Relaxed structures: P4/mmm MnIr(110) on P-3m1 Mg3Sb2(0001)

4 cells of MnIr(110) on 3 of Mg3Sb2(0001), with [1-12] along [1-100]; the film is strained by +2.3% and −5.0% in the plane and +1.5% along its normal. The learned potential PET-MAD placed the film on the substrate, for up to three pairs of terminations. DFT then relaxed up to 6 Å on each side of the interface, with the rest of the substrate held and the rest of the film rigid, and the same atoms of each slab alone.

The interface (24 Ir, 36 Mg, 24 Mn and 24 Sb atoms), relaxed in r2SCAN+rVV10:
108
Lattice="0 7.8965 0 -6.8386 -3.9483 0 0 0 51.2" pbc="T T F"
Mg -4.561 -2.626 6.586
Mg -2.282 1.322 6.586
Mg -0.002 5.27 6.586
Sb -2.281 -1.31 7.298
Sb -4.561 2.638 7.298
Sb -0.002 2.638 7.298
Mg -4.551 0.003 9.034
Mg -6.831 3.952 9.034
Mg -2.272 3.952 9.034
Sb -6.838 1.315 10.623
Sb -2.279 1.315 10.623
Sb -4.558 5.263 10.623
Mg -2.28 -1.316 11.629
Mg -4.559 2.632 11.629
Mg 0 2.632 11.629
Mg -4.559 -2.632 13.546
Mg -2.28 1.316 13.546
Mg 0 5.264 13.546
Sb -2.28 -1.316 14.552
Sb -4.559 2.632 14.552
Sb 0 2.632 14.552
Mg -4.559 0 16.189
Mg 0 0 16.189
Mg -2.28 3.948 16.189
Sb -4.559 -2.632 17.826
Sb -2.28 1.316 17.826
Sb 0 5.264 17.826
Mg -2.28 -1.316 18.832
Mg -4.559 2.632 18.832
Mg 0 2.632 18.832
Mg -4.559 -2.632 20.749
Mg -2.28 1.316 20.749
Mg 0 5.264 20.749
Sb -2.28 -1.316 21.755
Sb -4.559 2.632 21.755
Sb 0 2.632 21.755
Mg -4.559 0 23.392
Mg 0 0 23.392
Mg -2.28 3.948 23.392
Sb -4.559 -2.632 25.03
Sb -2.28 1.316 25.03
Sb 0 5.264 25.03
Mg -2.28 -1.316 26.035
Mg -4.559 2.632 26.035
Mg 0 2.632 26.035
Mg -4.559 -2.632 27.953
Mg -2.28 1.316 27.953
Mg 0 5.264 27.953
Sb -0.021 2.615 28.979
Sb -4.556 2.659 28.977
Sb -2.25 6.563 28.996
Mg -4.569 0.006 30.083
Mg -6.794 3.847 30.783
Mg -2.173 3.954 30.781
Sb -1.645 1.631 32.507
Sb -4.516 4.549 32.502
Mg -3.076 -0.862 32.553
Mg -6.047 -0.934 32.665
Mg -4.501 1.747 32.669
Sb -0.533 5.566 32.783
Mn -4.501 -1.979 34.849
Ir -5.393 0.472 34.837
Mn -2.823 0.927 34.85
Ir -0.248 1.494 34.847
Ir -3.705 3.406 34.845
Mn -1.167 3.903 34.849
Mn -6.25 2.995 34.85
Ir -1.971 6.394 34.909
Mn -6.253 -1.005 36.835
Ir -3.693 -0.508 36.798
Mn -1.116 -0.013 36.824
Mn -4.543 1.957 36.833
Ir -1.982 2.451 36.8
Ir -5.399 4.427 36.8
Mn -2.833 4.909 36.824
Ir -0.258 5.404 36.804
Mn -4.541 -1.991 38.78
Ir -5.397 0.475 38.796
Mn -2.833 0.968 38.78
Ir -0.266 1.461 38.789
Mn -6.25 2.942 38.784
Ir -3.685 3.436 38.789
Mn -1.121 3.929 38.785
Ir -1.978 6.398 38.788
Mn -6.247 -1.008 40.746
Ir -3.682 -0.514 40.746
Mn -1.118 -0.021 40.746
Mn -4.537 1.953 40.746
Ir -1.973 2.447 40.746
Ir -5.392 4.421 40.746
Mn -2.828 4.915 40.746
Ir -0.263 5.408 40.746
Mn -4.537 -1.995 42.704
Ir -5.392 0.473 42.704
Mn -2.828 0.966 42.704
Ir -0.263 1.46 42.704
Mn -6.247 2.94 42.704
Ir -3.682 3.434 42.704
Mn -1.118 3.927 42.704
Ir -1.973 6.395 42.704
Mn -6.247 -1.008 44.661
Ir -3.682 -0.514 44.661
Mn -1.118 -0.021 44.661
Mn -4.537 1.953 44.661
Ir -1.973 2.447 44.661
Ir -5.392 4.421 44.661
Mn -2.828 4.915 44.661
Ir -0.263 5.408 44.661

The strained slab of P4/mmm MnIr(110) alone (24 Ir and 24 Mn atoms), relaxed in r2SCAN+rVV10:
48
Lattice="0 7.8965 0 -6.8386 -3.9483 0 0 0 23.04" pbc="T T F"
Mn -4.487 -2.028 6.492
Mn -2.778 0.933 6.492
Mn -6.197 2.908 6.492
Mn -1.068 3.895 6.492
Ir -5.342 0.44 6.684
Ir -0.213 1.427 6.684
Ir -3.633 3.401 6.684
Ir -1.923 6.362 6.684
Mn -6.197 -1.04 8.567
Ir -3.632 -0.547 8.574
Mn -1.068 -0.054 8.567
Mn -4.487 1.921 8.567
Ir -1.923 2.414 8.574
Ir -5.342 4.388 8.574
Mn -2.778 4.882 8.567
Ir -0.213 5.376 8.574
Mn -4.487 -2.028 10.536
Ir -5.342 0.44 10.55
Mn -2.778 0.934 10.536
Ir -0.213 1.427 10.55
Mn -6.197 2.908 10.536
Ir -3.633 3.401 10.55
Mn -1.068 3.895 10.536
Ir -1.923 6.362 10.55
Mn -6.197 -1.04 12.499
Ir -3.632 -0.547 12.499
Mn -1.068 -0.053 12.499
Mn -4.487 1.921 12.499
Ir -1.923 2.414 12.499
Ir -5.342 4.388 12.499
Mn -2.778 4.882 12.499
Ir -0.213 5.375 12.499
Mn -4.487 -2.027 14.456
Ir -5.342 0.44 14.456
Mn -2.778 0.934 14.456
Ir -0.213 1.427 14.456
Mn -6.197 2.908 14.456
Ir -3.632 3.401 14.456
Mn -1.068 3.895 14.456
Ir -1.923 6.363 14.456
Mn -6.197 -1.04 16.413
Ir -3.632 -0.547 16.413
Mn -1.068 -0.053 16.413
Mn -4.487 1.921 16.413
Ir -1.923 2.414 16.413
Ir -5.342 4.388 16.413
Mn -2.778 4.882 16.413
Ir -0.213 5.375 16.413
